Relaxed crystal structures

BaV2O6 (C222), relaxed in HSEsol:
{"group": "C222", "cell": {"a": 8.385, "b": 12.558, "c": 7.858}, "sites": [["Ba", "2a", 0, 0, 0], ["Ba", "4h", 0, 0.1634, 0.5], ["V", "4k", 0.25, 0.25, 0.934], ["V", "8l", 0.1761, 0.4262, 0.2594], ["O", "4j", 0, 0.5, 0.2478], ["O", "8l", 0.0948, 0.2255, 0.8173], ["O", "8l", 0.1666, -0.0002, 0.7007], ["O", "8l", 0.1687, 0.3396, 0.4101], ["O", "8l", 0.2244, 0.3668, 0.0608]]}

MgSb2O6 (Pbcn), relaxed in r2SCAN:
{"group": "Pbcn", "cell": {"a": 14.038, "b": 5.658, "c": 5.119}, "sites": [["Mg", "4c", 0, 0.1473, 0.25], ["Sb", "8d", 0.16, 0.3315, 0.7334], ["O", "8d", 0.0805, 0.1105, 0.5766], ["O", "8d", 0.0955, 0.3929, 0.0653], ["O", "8d", 0.2441, 0.3881, 0.4049]]}
